Relaxed structures: Pa-3 PdAs2(100) on I41/amd HfSiO4(110)

3 cells of PdAs2(100) on 4 of HfSiO4(110), with [010] along [001]; the film is strained by +2.9% and −0.8% in the plane and −0.4% along its normal. The learned potential PET-MAD placed the film on the substrate, for up to three pairs of terminations. DFT then relaxed up to 6 Å on each side of the interface, with the rest of the substrate held and the rest of the film rigid, and the same atoms of each slab alone.

The interface (48 As, 32 Hf, 128 O, 24 Pd and 32 Si atoms), relaxed in r2SCAN+rVV10:
264
Lattice="3.2248 5.0152 0 -15.5995 10.0304 0 0 0 43.2" pbc="T T F"
O -1.344 1.078 6.638
O -0.925 3.926 6.622
O -9.144 6.093 6.638
O -3.632 6.093 6.638
O -8.725 8.941 6.622
O -3.213 8.941 6.622
O -11.432 11.109 6.638
O -11.013 13.956 6.622
Si -1.143 2.507 7.42
Si -8.943 7.522 7.42
Si -3.43 7.522 7.42
Si -11.23 12.537 7.42
Hf -5.045 5.013 7.681
Hf 0.467 5.013 7.681
Hf -12.845 10.029 7.681
Hf -7.333 10.029 7.681
O -2.492 2.213 8.372
O 0.192 2.814 8.39
O -10.292 7.228 8.372
O -4.78 7.228 8.372
O -7.608 7.83 8.39
O -2.095 7.83 8.39
O -12.58 12.243 8.372
O -9.895 12.845 8.39
O -3.614 4.593 9.076
O 1.898 4.593 9.076
O -6.482 5.442 9.066
O -0.97 5.442 9.066
O -11.414 9.609 9.076
O -5.902 9.609 9.076
O -14.282 10.457 9.066
O -8.77 10.457 9.066
Si -0.001 0.001 9.921
Hf -3.9 2.509 9.888
Hf 1.612 2.509 9.888
Si -7.801 5.016 9.921
Si -2.289 5.016 9.921
Hf -11.7 7.524 9.888
Hf -6.188 7.524 9.888
Si -10.088 10.031 9.921
O -0.131 1.361 10.777
O -2.152 3.653 10.772
O -7.931 6.377 10.777
O -2.419 6.377 10.777
O -9.952 8.668 10.772
O -4.44 8.668 10.772
O -10.219 11.392 10.777
O -12.239 13.683 10.772
O -4.907 3.651 11.368
O 0.606 3.651 11.368
O -5.18 6.379 11.365
O 0.333 6.379 11.365
O -12.707 8.666 11.368
O -7.194 8.666 11.368
O -12.979 11.394 11.365
O -7.467 11.394 11.365
Hf -1.144 2.508 12.23
Si -5.044 5.015 12.23
Si 0.469 5.015 12.23
Hf -8.944 7.523 12.23
Hf -3.431 7.523 12.23
Si -12.843 10.03 12.23
Si -7.331 10.03 12.23
Hf -11.231 12.538 12.23
O -6.348 4.573 13.088
O -0.835 4.574 13.088
O -3.74 5.457 13.088
O 1.773 5.457 13.088
O -14.147 9.589 13.088
O -8.635 9.589 13.088
O -11.539 10.472 13.088
O -6.027 10.472 13.088
O 0.308 2.066 13.69
O -2.596 2.949 13.69
O -7.491 7.081 13.69
O -1.979 7.081 13.69
O -10.396 7.965 13.69
O -4.883 7.965 13.69
O -9.779 12.096 13.69
O -12.683 12.98 13.69
Hf 0 0 14.548
Si -3.9 2.508 14.548
Si 1.612 2.508 14.548
Hf -7.8 5.015 14.548
Hf -2.288 5.015 14.548
Si -11.7 7.523 14.548
Si -6.187 7.523 14.548
Hf -10.087 10.03 14.548
O -4.039 3.877 15.406
O 1.473 3.877 15.406
O -6.048 6.153 15.406
O -0.536 6.153 15.406
O -11.839 8.893 15.406
O -6.327 8.893 15.406
O -13.848 11.168 15.406
O -8.336 11.168 15.406
O -1.005 1.138 16.009
O -1.283 3.877 16.009
O -8.804 6.153 16.009
O -3.292 6.153 16.009
O -9.083 8.893 16.009
O -3.571 8.893 16.009
O -11.092 11.168 16.009
O -11.37 13.908 16.009
Si -1.144 2.508 16.867
Hf -5.044 5.015 16.867
Hf 0.469 5.015 16.867
Si -8.944 7.523 16.867
Si -3.431 7.523 16.867
Hf -12.843 10.03 16.867
Hf -7.331 10.03 16.867
Si -11.231 12.538 16.867
O -2.448 2.066 17.724
O 0.16 2.949 17.724
O -10.248 7.081 17.724
O -4.735 7.081 17.724
O -7.64 7.965 17.724
O -2.127 7.965 17.724
O -12.535 12.096 17.724
O -9.927 12.98 17.724
O -3.592 4.574 18.327
O 1.921 4.574 18.327
O -6.496 5.457 18.327
O -0.984 5.457 18.327
O -11.391 9.589 18.327
O -5.879 9.589 18.327
O -14.296 10.472 18.327
O -8.783 10.472 18.327
Si 0 0 19.185
Hf -3.9 2.508 19.185
Hf 1.612 2.508 19.185
Si -7.8 5.015 19.185
Si -2.288 5.015 19.185
Hf -11.7 7.523 19.185
Hf -6.187 7.523 19.185
Si -10.087 10.03 19.185
O -2.416 6.384 20.044
O -9.95 8.658 20.035
O -4.432 8.656 20.034
O -10.225 11.397 20.032
O -12.23 13.667 20.011
O -0.14 1.367 20.069
O -2.132 3.661 20.062
O -7.939 6.375 20.053
O -5.171 6.367 20.642
O -12.679 8.655 20.636
O -7.202 8.664 20.642
O -12.973 11.39 20.619
O -7.498 11.387 20.649
O -4.876 3.646 20.662
O 0.636 3.663 20.705
O 0.349 6.404 20.681
Si -5.021 5.014 21.52
Si 0.515 5.046 21.542
Hf -8.978 7.522 21.512
Hf -3.439 7.52 21.491
Si -12.833 10.029 21.478
Si -7.385 10.019 21.507
Hf -11.21 12.541 21.491
Hf -1.124 2.54 21.556
O -6.368 4.565 22.327
O -14.172 9.587 22.264
O -8.703 9.575 22.348
O -11.529 10.457 22.333
O -6.049 10.453 22.341
O -0.814 4.632 22.392
O -3.711 5.466 22.379
O 1.779 5.535 22.445
O -12.686 13.064 22.84
O -7.552 7.167 22.988
O -2.014 7.19 23.019
O -10.399 7.822 23.02
O -4.858 7.865 22.978
O -9.854 12.11 23.016
O 0.258 2.212 23.126
O -2.577 3.027 23.055
Hf -4.616 10.01 23.707
Hf -2.169 5.118 23.808
Hf -10.204 9.959 23.814
Hf -15.496 10.075 23.773
Si -3.912 2.609 23.902
Si -6.202 7.496 23.894
Si -8.514 12.411 23.929
Si -13.858 12.535 23.852
O -13.639 11.019 24.32
O -6.307 6.041 24.644
O -4.031 4.071 24.692
O -0.652 6.256 24.735
O -11.754 8.814 24.7
O -6.077 8.91 24.71
O -8.588 10.985 24.728
O 1.902 3.797 24.849
As -1.173 3.903 26.331
As 0.485 0.976 26.43
As -11.466 10.851 26.419
As -9.535 7.853 26.505
As -4.301 4.406 26.614
Pd -3.738 6.706 26.986
Pd 1.138 3.374 27.061
As -6.055 7.322 27.166
Pd -13.377 9.373 27.169
Pd -9.148 10.243 27.16
Pd -2.964 2.486 27.251
Pd -8.104 6.003 27.295
As -3.34 9.06 27.515
As -1.55 5.926 27.666
As -11.693 7.579 27.693
As -12.031 12.828 27.683
As 1.78 5.665 27.783
As -6.781 9.56 27.781
As 0.137 3.294 29.33
As -10.266 10.099 29.342
As -3.369 3.615 29.449
As -13.759 10.355 29.392
As -5.269 6.681 29.489
As -8.599 7.106 29.466
Pd -5.725 4.299 29.991
Pd -1.49 5.138 30.028
Pd -11.88 11.903 30.033
Pd -0.521 0.959 30.062
Pd -10.927 7.749 30.058
Pd -6.73 8.626 30.141
As 2.082 3.657 30.723
As -3.122 7.01 30.654
As -4.834 10.094 30.701
As -8.329 10.451 30.745
As -10.032 13.431 30.719
As 0.349 6.674 30.754
As 0.488 1.179 32.364
As -1.245 4.188 32.361
As -4.712 4.522 32.364
As -6.445 7.532 32.361
As -9.912 7.866 32.364
As -11.644 10.875 32.361
Pd -3.112 2.687 33.031
Pd 1.09 3.497 33.03
Pd -8.312 6.03 33.031
Pd -4.11 6.84 33.03
Pd -13.512 9.374 33.031
Pd -9.309 10.184 33.03
As 1.705 5.832 33.679
As -1.75 6.165 33.678
As -3.495 9.175 33.679
As -6.949 9.508 33.678
As -8.694 12.519 33.679
As -12.149 12.852 33.678
As 0.209 3.275 35.462
As -3.269 3.579 35.465
As -4.991 6.619 35.462
As -8.469 6.922 35.465
As -10.191 9.962 35.462
As -13.668 10.266 35.465
Pd -0.451 0.908 35.904
Pd -5.651 4.252 35.904
Pd -1.391 5.163 35.904
Pd -10.851 7.595 35.904
Pd -6.591 8.506 35.904
Pd -11.791 11.85 35.904
As 2.317 3.625 36.613
As 0.512 6.531 36.617
As -2.883 6.968 36.613
As -4.688 9.874 36.617
As -8.083 10.312 36.613
As -9.888 13.218 36.617

The strained slab of Pa-3 PdAs2(100) alone (48 As and 24 Pd atoms), relaxed in r2SCAN+rVV10:
72
Lattice="3.2248 5.0152 0 -15.5995 10.0304 0 0 0 24" pbc="T T F"
As -0.811 3.988 6.962
As -4.193 4.443 6.962
As -6.011 7.331 6.962
As -9.393 7.787 6.962
As -11.211 10.675 6.962
As -14.593 11.13 6.962
Pd -2.738 2.618 7.705
Pd 1.454 3.421 7.705
Pd -7.938 5.961 7.705
Pd -3.746 6.765 7.705
Pd -13.137 9.304 7.705
Pd -8.946 10.108 7.705
As -1.12 0.772 8.123
As -6.32 4.115 8.123
As -1.395 6.059 8.123
As -11.52 7.459 8.123
As -6.595 9.402 8.123
As -11.795 12.745 8.123
As 0.226 3.406 9.835
As -3.234 3.741 9.835
As -4.974 6.75 9.835
As -8.434 7.084 9.835
As -10.173 10.093 9.835
As -13.634 10.428 9.835
Pd -0.373 1.049 10.513
Pd -5.573 4.392 10.513
Pd -1.337 5.263 10.512
Pd -10.773 7.736 10.513
Pd -6.537 8.607 10.512
Pd -11.736 11.95 10.512
As -2.712 1.773 11.164
As 2.234 3.748 11.163
As -7.912 5.116 11.164
As -2.966 7.091 11.163
As -13.112 8.46 11.164
As -8.165 10.434 11.163
As 0.648 1.24 12.82
As -1.085 4.25 12.817
As -4.552 4.584 12.82
As -6.285 7.593 12.817
As -9.752 7.927 12.82
As -11.484 10.937 12.817
Pd -2.952 2.748 13.487
Pd 1.25 3.558 13.487
Pd -8.152 6.091 13.487
Pd -3.95 6.902 13.487
Pd -13.352 9.435 13.487
Pd -9.149 10.245 13.487
As -1.36 0.878 14.136
As -6.559 4.221 14.136
As -1.59 6.226 14.135
As -11.759 7.565 14.136
As -6.789 9.569 14.135
As -11.989 12.913 14.135
As 0.369 3.337 15.919
As -3.109 3.64 15.922
As -4.831 6.68 15.919
As -8.309 6.984 15.922
As -10.031 10.023 15.919
As -13.509 10.327 15.922
Pd -0.291 0.97 16.361
Pd -5.491 4.313 16.361
Pd -1.231 5.224 16.361
Pd -10.691 7.657 16.361
Pd -6.431 8.568 16.361
Pd -11.631 11.911 16.361
As 0.672 6.592 17.073
As -2.723 7.029 17.07
As -4.528 9.935 17.073
As -7.923 10.373 17.07
As -9.728 13.279 17.073
As -13.123 13.716 17.07
